Relaxed structures: Pca21 ZrO2(100) on Pnma GeS(001)

3 cells of ZrO2(100) on 2 of GeS(001), with [011] along [010]; the film is strained by +0.4% and −2.3% in the plane and +0.9% along its normal. The learned potential PET-MAD placed the film on the substrate, for up to three pairs of terminations. DFT then relaxed up to 6 Å on each side of the interface, with the rest of the substrate held and the rest of the film rigid, and the same atoms of each slab alone.

The strained slab of Pca21 ZrO2(100) alone (84 O and 42 Zr atoms), relaxed in r2SCAN+rVV10:
126
Lattice="-7.2042 0 0 -3.6021 -10.5188 0 0 0 32" pbc="T T F"
O -6.054 -2.581 6.926
O -4.784 -9.382 7.029
O -8.395 -9.94 7.094
O -5.966 -6.123 7.089
O -2.478 -7.107 7.214
O -2.461 -1.673 7.334
Zr -6.517 -10.045 7.807
Zr -10.157 -9.309 7.911
Zr -7.851 -6.391 7.931
Zr -4.391 -2.495 7.974
Zr -7.753 -2.431 8.034
Zr -4.295 -6.259 8.087
O -7.963 -4.42 8.543
O -3.693 -4.32 8.479
O -7.056 -8.033 8.692
O -7.026 -0.649 8.68
O -4.003 -7.922 9.296
O -4.027 -1.056 9.357
O -5.971 -2.787 9.533
O -9.234 -6.249 9.621
O -5.722 -9.872 9.669
O -5.581 -5.988 9.825
O -9.197 -9.453 9.88
O -1.666 -2.466 9.913
Zr -2.211 -4.392 10.391
Zr -5.92 -8.03 10.525
Zr -5.936 -0.888 10.528
Zr -9.661 -7.802 10.935
Zr -5.92 -4.333 10.914
Zr -2.477 -0.876 10.934
O -3.949 -3.778 11.315
O -7.603 -7.364 11.449
O -0.414 -0.353 11.481
O -7.857 -4.303 11.771
O -4.331 -7.755 11.941
O -4.342 -0.751 11.96
O -6.085 -9.563 12.189
O -2.484 -5.996 12.197
O -6.059 -2.568 12.201
O -9.409 -9.029 12.683
O -5.807 -5.522 12.683
O -2.205 -2.016 12.683
Zr -4.229 -9.622 13.206
Zr -7.831 -6.116 13.206
Zr -4.229 -2.61 13.206
Zr -7.697 -9.738 13.535
Zr -4.095 -6.232 13.535
Zr -7.697 -2.726 13.535
O -7.085 -7.775 14.084
O -3.483 -4.269 14.084
O -7.085 -0.762 14.084
O -4.025 -8.069 14.614
O -7.627 -4.563 14.614
O -4.025 -1.057 14.614
O -5.825 -9.823 14.797
O -2.223 -6.317 14.797
O -5.825 -2.811 14.797
O -8.887 -9.528 15.328
O -5.285 -6.022 15.328
O -1.683 -2.515 15.328
Zr -5.896 -7.985 15.876
Zr -2.294 -4.479 15.876
Zr -5.896 -0.973 15.876
Zr -9.633 -7.869 16.207
Zr -6.03 -4.363 16.207
Zr -2.428 -0.857 16.207
O -7.607 -7.277 16.729
O -4.005 -3.77 16.729
O -0.403 -0.264 16.729
O -4.29 -7.785 17.264
O -7.892 -4.279 17.264
O -4.29 -0.772 17.264
O -6.09 -9.539 17.466
O -2.487 -6.032 17.466
O -6.089 -2.526 17.466
O -9.409 -9.029 18.002
O -5.807 -5.522 18.002
O -2.205 -2.016 18.002
Zr -4.229 -9.622 18.525
Zr -7.831 -6.116 18.525
Zr -4.229 -2.61 18.525
Zr -7.697 -9.738 18.854
Zr -4.095 -6.232 18.854
Zr -7.697 -2.726 18.854
O -7.085 -7.775 19.403
O -3.483 -4.269 19.403
O -7.085 -0.762 19.403
O -4.009 -8.055 19.879
O -7.611 -4.549 19.879
O -4.009 -1.043 19.879
O -5.816 -9.804 20.189
O -2.214 -6.298 20.189
O -5.816 -2.791 20.189
O -8.948 -9.549 20.61
O -5.346 -6.042 20.61
O -1.744 -2.536 20.61
Zr -5.886 -7.96 21.225
Zr -2.284 -4.454 21.225
Zr -5.886 -0.948 21.225
Zr -9.602 -7.883 21.515
Zr -6 -4.377 21.515
Zr -2.398 -0.871 21.515
O -7.633 -7.5 22.14
O -4.031 -3.993 22.14
O -0.429 -0.487 22.14
O -4.225 -7.827 22.456
O -7.827 -4.321 22.456
O -4.225 -0.815 22.456
O -6.008 -9.599 22.991
O -2.405 -6.093 22.991
O -6.007 -2.587 22.991
O -9.477 -9.304 23.251
O -5.875 -5.798 23.251
O -2.273 -2.291 23.251
Zr -4.142 -9.599 23.956
Zr -7.744 -6.093 23.956
Zr -4.142 -2.587 23.956
Zr -7.725 -9.686 24.093
Zr -4.123 -6.18 24.093
Zr -7.725 -2.674 24.093
O -7.644 -7.836 24.923
O -4.042 -4.33 24.923
O -0.44 -0.824 24.923
O -4.185 -7.897 25.079
O -7.787 -4.39 25.079
O -4.185 -0.884 25.079
